Relaxed structures from a DFT study of Ni on W's site in free-standing monolayer 2H-WS2

They can include metastable forms and reference structures, such as a clean host or a free molecule. Learned potentials proposed many of the starting structures, and made any amorphous part.

A slab (NiS72W35, charge -2, net moment 4 μB), relaxed in HSE06:
108
Lattice="18.9535 0 0 -9.4768 16.4142 0 0 0 19" pbc="T T F"
S 6.309 1.817 7.945
S 9.477 1.817 7.944
S 12.645 1.817 7.946
S 0 1.92 7.945
S -1.582 4.61 7.934
S 1.581 4.611 7.933
S 4.731 4.555 7.943
S 7.895 4.55 7.945
S 11.06 4.55 7.945
S 14.222 4.555 7.945
S -3.16 7.31 7.941
S 0 7.324 7.939
S 3.16 7.311 7.94
S 6.314 7.287 7.943
S 9.477 7.283 7.944
S 12.64 7.286 7.944
S -4.735 10.029 7.94
S -1.578 10.04 7.941
S 1.578 10.041 7.94
S 4.735 10.029 7.94
S 7.89 10.013 7.944
S 11.063 10.013 7.945
S 9.477 12.726 7.939
S -6.312 12.751 7.934
S -3.156 12.762 7.943
S 0 12.768 7.941
S 3.157 12.763 7.943
S 6.312 12.752 7.934
S -4.733 15.486 7.935
S -1.579 15.498 7.943
S 1.58 15.498 7.944
S 4.734 15.487 7.937
S 3.132 1.809 7.958
S 15.821 1.809 7.959
S -7.924 15.49 7.984
S 7.925 15.491 7.986
Ni 0.002 0.132 9.503
W 4.726 2.729 9.499
W 7.894 2.726 9.5
W 11.06 2.726 9.501
W 14.227 2.729 9.501
W -1.578 2.81 9.5
W 1.578 2.811 9.499
W -3.16 5.494 9.501
W 0 5.512 9.5
W 3.16 5.494 9.5
W 6.313 5.464 9.5
W 9.477 5.461 9.501
W 12.641 5.463 9.501
W -4.737 8.21 9.501
W -1.58 8.224 9.501
W 1.58 8.224 9.5
W 4.737 8.21 9.5
W 7.894 8.192 9.5
W 11.06 8.192 9.501
W -6.306 10.936 9.5
W -3.157 10.941 9.501
W 0 10.949 9.501
W 3.157 10.941 9.501
W 6.306 10.936 9.5
W 9.477 10.917 9.5
W 7.905 13.605 9.501
W 11.048 13.604 9.5
W -4.736 13.669 9.5
W -1.577 13.675 9.501
W 1.578 13.675 9.501
W 4.736 13.669 9.501
W -6.301 16.378 9.499
W -3.161 16.403 9.5
W 0 16.409 9.501
W 3.161 16.403 9.501
W 6.302 16.378 9.501
S 3.132 1.809 11.04
S 15.822 1.809 11.042
S -7.923 15.49 11.016
S 7.926 15.491 11.016
S 6.308 1.817 11.055
S 9.476 1.817 11.057
S 12.645 1.817 11.057
S 0.001 1.92 11.055
S -1.581 4.61 11.067
S 1.582 4.61 11.067
S 4.731 4.555 11.056
S 7.894 4.55 11.056
S 11.059 4.55 11.057
S 14.222 4.555 11.058
S -3.159 7.31 11.061
S 0 7.324 11.062
S 3.16 7.31 11.06
S 6.314 7.286 11.057
S 9.477 7.283 11.057
S 12.64 7.287 11.058
S -4.735 10.029 11.061
S -1.578 10.04 11.061
S 1.578 10.04 11.061
S 4.735 10.029 11.061
S 7.89 10.013 11.056
S 11.063 10.013 11.057
S 9.477 12.727 11.062
S -6.312 12.752 11.066
S -3.157 12.763 11.058
S 0 12.768 11.061
S 3.157 12.763 11.059
S 6.313 12.751 11.067
S -4.734 15.486 11.064
S -1.58 15.498 11.058
S 1.58 15.498 11.058
S 4.734 15.486 11.065

A slab (NiS72W35, charge +2), relaxed in rev-vdW-DF2:
108
Lattice="19.0394 0 0 -9.5197 16.4886 0 0 0 19" pbc="T T F"
S 7.718 15.448 7.768
S 6.271 12.748 7.912
S 4.656 15.546 7.912
S 6.347 1.84 8.033
S 9.513 1.838 7.999
S 12.686 1.841 7.969
S 15.905 1.847 7.953
S -1.557 4.59 8.02
S 1.599 4.577 8.045
S 4.767 4.577 8.033
S 7.936 4.582 8.008
S 11.109 4.586 7.99
S 14.288 4.587 7.986
S -3.168 7.326 8.007
S 0.002 7.323 8.022
S 3.172 7.318 8.018
S 6.348 7.32 8
S 9.526 7.328 7.991
S 12.698 7.332 7.99
S 4.739 10.049 7.984
S -4.76 10.082 8.007
S -1.593 10.073 8.011
S 1.57 10.06 8.003
S 7.938 10.066 7.97
S 11.116 10.081 7.987
S -6.323 12.845 8.021
S -3.177 12.829 8.022
S -0.023 12.818 8.002
S 3.126 12.797 7.963
S 9.552 12.85 7.954
S -4.756 15.584 8.045
S -1.596 15.577 8.017
S 1.552 15.568 7.983
S 3.175 1.833 8.085
S 0.02 1.746 8.183
S -7.999 15.633 8.184
W 7.862 13.728 9.416
W 6.3 16.433 9.415
W 12.673 0.003 9.54
W 14.293 2.735 9.541
W 6.339 10.974 9.541
W 9.515 11.01 9.542
W 4.73 13.723 9.505
W 6.362 0.011 9.613
W 9.52 0.006 9.579
W 11.112 2.749 9.563
W -1.582 2.784 9.609
W 4.78 2.76 9.629
W 7.946 2.756 9.592
W 0.012 5.503 9.613
W 3.19 5.504 9.613
W 6.36 5.504 9.593
W 9.529 5.501 9.573
W 12.699 5.498 9.566
W 15.866 5.488 9.582
W -1.59 8.244 9.591
W 1.588 8.243 9.594
W 4.765 8.241 9.58
W 7.937 8.249 9.564
W 11.111 8.249 9.567
W 14.275 8.242 9.577
W -3.175 10.99 9.591
W -0.006 10.989 9.584
W 3.162 10.985 9.563
W 12.686 10.996 9.583
W -7.9 13.726 9.611
W -4.749 13.748 9.614
W -1.587 13.742 9.594
W 1.575 13.735 9.563
W 1.611 2.799 9.668
W -6.29 16.485 9.668
Ni 0.376 0.218 9.821
S 8.002 15.613 10.893
S 12.707 1.826 11.126
S 15.877 1.761 11.086
S 11.117 4.58 11.144
S 14.277 4.557 11.139
S 9.525 7.337 11.145
S 12.689 7.326 11.15
S 4.762 10.085 11.14
S 7.935 10.092 11.127
S 11.085 10.085 11.14
S 3.178 12.827 11.126
S 6.339 12.84 11.072
S 9.463 12.87 11.088
S 1.595 15.57 11.139
S 4.769 15.558 11.071
S 6.382 1.844 11.19
S 9.542 1.838 11.158
S 0.021 1.9 11.228
S 3.214 1.855 11.232
S -1.594 4.602 11.185
S 1.607 4.636 11.217
S 4.788 4.605 11.19
S 7.955 4.593 11.164
S -3.183 7.324 11.159
S -0.003 7.344 11.178
S 3.186 7.348 11.174
S 6.363 7.344 11.158
S -4.768 10.07 11.159
S -1.589 10.075 11.167
S 1.589 10.083 11.159
S -6.332 12.807 11.186
S -3.161 12.814 11.178
S 0.007 12.824 11.159
S -7.865 15.557 11.228
S -4.701 15.563 11.218
S -1.562 15.574 11.174

A slab (NiS72W35, charge +1, net moment 1 μB), relaxed in rev-vdW-DF2:
108
Lattice="19.0394 0 0 -9.5197 16.4886 0 0 0 19" pbc="T T F"
S 7.748 15.464 7.767
S 15.895 1.858 7.94
S 3.13 12.8 7.95
S 6.284 12.758 7.903
S 9.556 12.831 7.938
S 4.671 15.552 7.903
S 6.341 1.838 8.024
S 9.512 1.836 7.989
S 12.683 1.839 7.957
S -1.56 4.592 8.01
S 1.596 4.58 8.034
S 4.763 4.573 8.024
S 7.933 4.58 7.998
S 11.108 4.585 7.98
S 14.287 4.589 7.976
S -3.169 7.329 7.994
S 0.002 7.325 8.01
S 3.171 7.32 8.005
S 6.346 7.319 7.989
S 9.525 7.326 7.98
S 12.698 7.33 7.98
S -4.758 10.081 7.994
S -1.593 10.073 7.998
S 1.571 10.063 7.989
S 4.74 10.052 7.969
S 7.933 10.062 7.956
S 11.118 10.077 7.976
S -6.325 12.842 8.008
S -3.177 12.829 8.011
S -0.02 12.819 7.99
S -4.759 15.582 8.034
S -1.597 15.576 8.005
S 1.556 15.568 7.97
S 3.165 1.828 8.084
S 0.019 1.75 8.183
S -8.006 15.633 8.186
W 7.886 13.733 9.408
W 6.321 16.446 9.407
W 12.675 0.001 9.527
W 14.285 2.736 9.529
W 3.165 10.988 9.549
W 6.338 10.976 9.526
W 9.512 11 9.529
W 1.578 13.736 9.549
W 4.734 13.725 9.491
W 6.361 0.007 9.601
W 9.521 0.003 9.566
W 11.112 2.749 9.552
W -1.602 2.782 9.594
W 4.775 2.758 9.62
W 7.943 2.754 9.581
W -3.173 5.494 9.569
W 0.011 5.507 9.602
W 3.187 5.507 9.601
W 6.356 5.502 9.581
W 9.526 5.5 9.562
W 12.697 5.497 9.555
W -1.59 8.245 9.578
W 1.587 8.247 9.58
W 4.763 8.245 9.566
W 7.937 8.247 9.551
W 11.11 8.246 9.555
W 14.276 8.243 9.565
W -6.349 10.994 9.569
W -3.175 10.99 9.578
W -0.006 10.99 9.57
W -4.749 13.746 9.602
W -1.586 13.741 9.58
W 11.123 13.708 9.592
W 1.601 2.811 9.664
W -6.29 16.471 9.663
Ni 0.431 0.257 9.812
S 8.046 15.635 10.859
S 9.541 1.835 11.144
S 12.704 1.823 11.114
S 15.869 1.77 11.078
S 11.116 4.579 11.132
S 14.277 4.558 11.126
S -3.183 7.327 11.146
S 6.36 7.345 11.143
S 9.524 7.336 11.132
S 12.689 7.325 11.136
S -4.767 10.07 11.146
S 1.59 10.086 11.144
S 4.763 10.089 11.125
S 7.93 10.089 11.113
S 11.086 10.083 11.126
S 0.01 12.824 11.144
S 3.181 12.829 11.111
S 6.348 12.846 11.056
S 9.466 12.852 11.079
S 1.599 15.569 11.126
S 4.781 15.563 11.055
S 6.378 1.841 11.178
S 0.018 1.926 11.233
S 3.207 1.852 11.221
S -1.597 4.601 11.171
S 1.605 4.646 11.209
S 4.784 4.604 11.178
S 7.952 4.591 11.151
S -0.003 7.348 11.165
S 3.185 7.352 11.16
S -1.588 10.077 11.153
S -6.337 12.807 11.171
S -3.16 12.814 11.164
S -7.853 15.545 11.229
S -4.698 15.557 11.208
S -1.562 15.572 11.16

A slab (NiS72W35), relaxed in rev-vdW-DF2:
108
Lattice="19.0394 0 0 -9.5197 16.4886 0 0 0 19" pbc="T T F"
S 7.779 15.483 7.772
S 12.676 1.836 7.948
S 15.877 1.867 7.925
S 7.928 10.06 7.948
S 3.136 12.803 7.941
S 6.298 12.768 7.899
S 9.555 12.816 7.925
S 4.687 15.558 7.899
S 6.335 1.836 8.02
S 9.508 1.834 7.983
S -1.564 4.592 7.998
S 1.593 4.583 8.025
S 4.757 4.569 8.02
S 7.928 4.577 7.993
S 11.104 4.584 7.973
S 14.283 4.591 7.969
S -3.17 7.329 7.983
S 0 7.326 8.001
S 3.17 7.321 7.997
S 6.342 7.317 7.983
S 9.521 7.324 7.973
S 12.696 7.33 7.973
S -4.758 10.079 7.983
S -1.593 10.073 7.988
S 1.572 10.065 7.98
S 4.741 10.056 7.961
S 11.117 10.074 7.969
S -6.326 12.839 7.998
S -3.176 12.827 8.001
S -0.017 12.818 7.98
S -4.755 15.577 8.024
S -1.595 15.574 7.998
S 1.559 15.567 7.961
S 3.155 1.822 8.087
S 0.014 1.747 8.186
S -8.002 15.628 8.187
W 7.91 13.743 9.405
W 6.338 16.467 9.405
W 11.108 2.748 9.544
W 14.275 2.737 9.52
W 12.694 5.497 9.547
W 7.934 8.246 9.544
W 11.107 8.245 9.547
W 3.166 10.99 9.539
W 6.336 10.98 9.517
W 9.507 10.994 9.52
W 1.581 13.735 9.539
W 4.738 13.728 9.483
W 3.157 16.487 9.517
W 6.362 0.002 9.594
W 9.522 -0.001 9.558
W 4.77 2.754 9.617
W 7.939 2.75 9.575
W 17.407 2.777 9.578
W -3.172 5.497 9.559
W 0.008 5.509 9.593
W 3.183 5.509 9.594
W 6.351 5.5 9.575
W 9.523 5.498 9.555
W -1.591 8.246 9.567
W 1.586 8.249 9.571
W 4.76 8.247 9.558
W 14.277 8.243 9.556
W -6.345 10.993 9.558
W -3.175 10.988 9.567
W -0.005 10.99 9.56
W -4.745 13.742 9.593
W -1.583 13.738 9.571
W 11.106 13.686 9.578
W 1.587 2.821 9.659
W -6.284 16.452 9.659
Ni 0.5 0.291 9.798
S 8.087 15.661 10.825
S 6.357 12.853 11.045
S 4.79 15.568 11.045
S 9.538 1.832 11.135
S 12.699 1.821 11.105
S 15.854 1.778 11.076
S 7.948 4.589 11.144
S 11.113 4.578 11.124
S 14.274 4.56 11.115
S -3.183 7.327 11.136
S 6.355 7.345 11.135
S 9.521 7.335 11.124
S 12.688 7.325 11.126
S -4.767 10.069 11.136
S -1.588 10.076 11.142
S 1.591 10.088 11.134
S 4.763 10.093 11.116
S 7.926 10.087 11.105
S 11.086 10.082 11.115
S 0.012 12.823 11.134
S 3.185 12.831 11.101
S 9.467 12.84 11.077
S 1.603 15.567 11.116
S 3.196 1.846 11.212
S 6.374 1.836 11.171
S 0.011 1.937 11.228
S -1.6 4.595 11.159
S 4.777 4.602 11.171
S 1.6 4.653 11.202
S -0.005 7.35 11.154
S 3.183 7.355 11.151
S -6.342 12.806 11.159
S -3.158 12.809 11.153
S -7.839 15.531 11.226
S -4.691 15.548 11.202
S -1.559 15.568 11.151

A slab (NiS72W35, charge -1, net moment 1 μB), relaxed in rev-vdW-DF2:
108
Lattice="19.0394 0 0 -9.5197 16.4886 0 0 0 19" pbc="T T F"
S 7.814 15.502 7.771
S 12.678 1.836 7.941
S 15.871 1.872 7.922
S 4.746 10.062 7.948
S 7.929 10.06 7.941
S 3.148 12.81 7.932
S 6.317 12.785 7.891
S 9.556 12.805 7.921
S 1.567 15.568 7.948
S 4.711 15.566 7.892
S 6.325 1.831 8.007
S 9.505 1.831 7.969
S -1.567 4.597 7.983
S 1.582 4.574 8.015
S 4.748 4.563 8.007
S 7.923 4.574 7.979
S 11.103 4.583 7.961
S 14.284 4.595 7.96
S -3.169 7.332 7.972
S 0 7.326 7.99
S 3.167 7.321 7.983
S 6.338 7.316 7.969
S 9.52 7.323 7.961
S 12.697 7.33 7.963
S -4.755 10.079 7.972
S -1.59 10.075 7.975
S 1.575 10.068 7.965
S 11.122 10.071 7.96
S -6.325 12.834 7.983
S -3.177 12.827 7.99
S -0.013 12.82 7.965
S -4.77 15.572 8.015
S -1.598 15.571 7.983
S 3.139 1.813 8.082
S -0.012 1.72 8.203
S -8.042 15.62 8.205
W 15.863 0 9.407
W 7.933 13.734 9.408
W 11.104 2.747 9.531
W 14.272 2.744 9.514
W -3.169 5.505 9.549
W 9.52 5.496 9.54
W 12.693 5.498 9.535
W -4.76 8.245 9.544
W 4.759 8.249 9.543
W 7.931 8.242 9.531
W 11.108 8.243 9.536
W -6.337 10.993 9.549
W -0.001 10.992 9.545
W 3.169 10.992 9.525
W 6.337 10.988 9.507
W 9.512 10.986 9.514
W 1.584 13.737 9.525
W 4.752 13.736 9.473
W 0.003 16.486 9.542
W 3.165 16.483 9.507
W 4.76 2.749 9.604
W 7.933 2.746 9.559
W 17.388 2.796 9.576
W 0.003 5.51 9.584
W 3.175 5.509 9.579
W 6.345 5.497 9.559
W -1.59 8.25 9.555
W 1.586 8.252 9.556
W -3.171 10.988 9.555
W -4.749 13.737 9.583
W -1.581 13.737 9.556
W 11.112 13.66 9.575
W -3.163 16.484 9.579
W 1.574 2.819 9.656
W -6.293 16.444 9.655
Ni 0.502 0.294 9.818
S 8.126 15.683 10.821
S 6.366 12.86 11.038
S 4.801 15.572 11.038
S 9.533 1.829 11.119
S 12.694 1.821 11.092
S 15.84 1.782 11.075
S 7.942 4.585 11.127
S 11.109 4.577 11.109
S 14.273 4.567 11.106
S -3.181 7.332 11.125
S 6.351 7.341 11.119
S 9.518 7.332 11.109
S 12.689 7.326 11.113
S -0.004 7.354 11.14
S 3.181 7.356 11.135
S -4.761 10.068 11.125
S -1.583 10.079 11.128
S 1.594 10.091 11.119
S 4.764 10.095 11.102
S 7.924 10.082 11.092
S 11.092 10.076 11.106
S -3.155 12.809 11.139
S 0.016 12.824 11.119
S 3.191 12.835 11.085
S 9.463 12.824 11.076
S -1.56 15.566 11.135
S 1.605 15.567 11.102
S 3.188 1.841 11.202
S 6.367 1.832 11.154
S -0.005 1.941 11.229
S -1.604 4.607 11.162
S 4.77 4.599 11.155
S 1.595 4.655 11.193
S -6.335 12.797 11.161
S -7.847 15.516 11.226
S -4.694 15.543 11.192

A slab (NiS72W35, charge -2), relaxed in rev-vdW-DF2:
108
Lattice="19.0394 0 0 -9.5197 16.4886 0 0 0 19" pbc="T T F"
S 7.921 10.064 7.849
S 11.119 10.064 7.85
S -6.286 12.784 7.806
S 6.286 12.784 7.806
S 9.52 12.812 7.801
S -7.839 15.531 7.768
S 7.84 15.531 7.769
S -4.727 15.573 7.828
S 4.728 15.573 7.828
S 6.343 1.841 7.892
S 9.52 1.835 7.886
S 12.697 1.841 7.893
S 3.151 1.889 7.914
S 15.889 1.889 7.915
S 4.749 4.59 7.908
S 7.929 4.581 7.891
S 11.111 4.581 7.892
S 14.291 4.589 7.909
S -3.157 7.314 7.901
S 0 7.304 7.92
S 3.157 7.315 7.9
S 6.337 7.322 7.884
S 9.52 7.322 7.877
S 12.703 7.322 7.884
S -4.739 10.058 7.869
S -1.577 10.061 7.884
S 1.577 10.061 7.884
S 4.739 10.058 7.869
S -3.15 12.814 7.862
S 0 12.816 7.873
S 3.15 12.815 7.862
S -1.579 15.574 7.874
S 1.579 15.574 7.874
S -1.563 4.54 7.959
S 1.563 4.54 7.959
S 0 1.56 8.199
Ni 9.519 15.898 9.166
W -7.863 13.719 9.342
W 7.863 13.718 9.342
W 3.264 0.045 9.419
W 15.775 0.044 9.421
W 7.931 8.25 9.443
W 11.109 8.249 9.443
W -6.333 10.992 9.424
W -3.165 10.989 9.447
W 3.165 10.989 9.446
W 6.333 10.992 9.423
W 9.52 10.998 9.398
W -4.751 13.736 9.415
W -1.58 13.739 9.445
W 1.579 13.739 9.445
W 4.75 13.736 9.415
W -3.171 16.472 9.448
W 3.171 16.472 9.449
W 7.936 2.747 9.462
W 11.104 2.747 9.463
W 4.763 2.758 9.48
W 14.277 2.757 9.481
W -3.163 5.504 9.494
W 0 5.494 9.528
W 3.164 5.505 9.493
W 6.347 5.502 9.469
W 9.52 5.498 9.46
W 12.692 5.502 9.47
W -4.753 8.244 9.46
W -1.584 8.247 9.478
W 1.584 8.247 9.477
W 4.754 8.244 9.46
W 0 10.991 9.457
W 0 16.485 9.455
W 1.605 2.742 9.58
W 17.435 2.742 9.581
S -8.038 15.668 10.782
S 8.039 15.667 10.783
S 9.52 12.871 10.916
S 6.358 1.818 11.034
S 9.52 1.826 11.034
S 12.681 1.818 11.035
S 7.937 4.581 11.037
S 11.103 4.581 11.037
S 6.353 7.343 11.032
S 9.52 7.343 11.021
S 12.687 7.343 11.032
S -4.763 10.088 11.018
S -1.588 10.089 11.037
S 1.588 10.089 11.037
S 4.763 10.088 11.018
S 7.941 10.102 10.993
S 11.098 10.101 10.994
S -6.351 12.842 10.987
S -3.177 12.828 11.009
S 0 12.827 11.026
S 3.176 12.828 11.009
S 6.351 12.842 10.987
S -4.758 15.549 11.02
S 4.757 15.549 11.021
S -1.587 15.565 11.026
S 1.586 15.565 11.027
S 3.213 1.812 11.07
S 15.827 1.811 11.071
S -1.601 4.606 11.109
S 1.601 4.606 11.108
S 4.77 4.59 11.055
S 14.27 4.59 11.056
S -3.177 7.343 11.053
S 0 7.35 11.067
S 3.177 7.343 11.053
S 0 1.939 11.232
